Relaxed point defects in TiTaC2 (P4/mmm)

Each is one defect in a periodic cell, named by the atoms that it adds and removes. Nearby atoms may have rearranged, and its site needn't be the most stable one. Unless it was free, the lattice is the bulk crystal's, which may come from another functional.

As in place of one C atom (AsC33Ta17Ti17), relaxed in r2SCAN:
68
Lattice="3.1152 0 8.7829 6.2303 -6.2303 -4.3915 9.3455 3.1152 0" pbc="T T T"
Ta 10.907 -4.675 -2.206
C 3.117 -3.113 -2.192
C 6.229 -3.113 -2.181
C 9.348 -3.109 -2.187
C 12.461 -3.113 -2.2
C 15.572 -3.119 -2.178
Ta 7.788 -1.553 -2.191
Ta 14.013 -1.559 -2.183
Ta 10.909 -1.546 -2.179
Ta 7.779 -4.67 -1.971
C 10.902 -4.666 -0.067
Ti 6.21 -3.102 0.024
Ti 9.344 -3.069 0
Ti 12.478 -3.097 -0.019
Ti 15.558 -3.134 0.019
C 4.695 -1.591 0.002
C 7.79 -1.552 0.002
C 10.905 -1.55 -0.004
C 14.016 -1.558 0.005
Ti 3.248 -0.129 0.002
Ti 6.251 0.007 0.003
Ti 9.345 -0.007 0.002
Ti 12.447 -0.019 0.003
C 7.759 1.527 -0.001
C 10.902 1.545 0
Ti 9.214 2.985 0
C 7.789 -4.679 0.067
Ta 10.911 -4.676 1.971
Ta 7.784 -4.671 2.206
C 6.233 -3.114 2.203
C 9.344 -3.11 2.187
C 12.464 -3.112 2.178
C 15.575 -3.117 2.2
Ta 4.683 -1.571 2.204
Ta 10.9 -1.554 2.189
Ta 14.02 -1.551 2.178
Ta 7.777 -1.544 2.188
C 3.117 -0.005 2.204
C 6.227 -0.002 2.189
C 9.345 0 2.195
C 12.461 0 2.197
Ta 7.786 1.551 2.214
Ta 10.906 1.554 2.203
C 7.78 -4.672 4.407
As 10.903 -4.673 4.391
Ti 6.21 -3.122 4.389
Ti 15.576 -3.115 4.391
Ti 9.212 -2.986 4.389
Ti 12.592 -2.985 4.391
C 4.67 -1.563 4.39
C 7.766 -1.524 4.389
C 10.904 -1.545 4.391
C 14.048 -1.527 4.392
Ti 3.117 -0.046 4.392
Ti 6.251 -0.013 4.367
Ti 9.359 0.019 4.389
Ti 12.461 0.007 4.389
C 7.79 1.558 4.386
C 10.901 1.55 4.395
Ta 4.673 -1.562 6.583
Ta 7.788 -1.558 6.587
C 3.113 -0.006 6.578
C 6.232 -0.003 6.572
C 9.344 -0.003 6.583
C 12.461 0 6.587
Ta 10.897 1.546 6.571
Ta 7.793 1.559 6.574
C 7.796 1.557 8.767
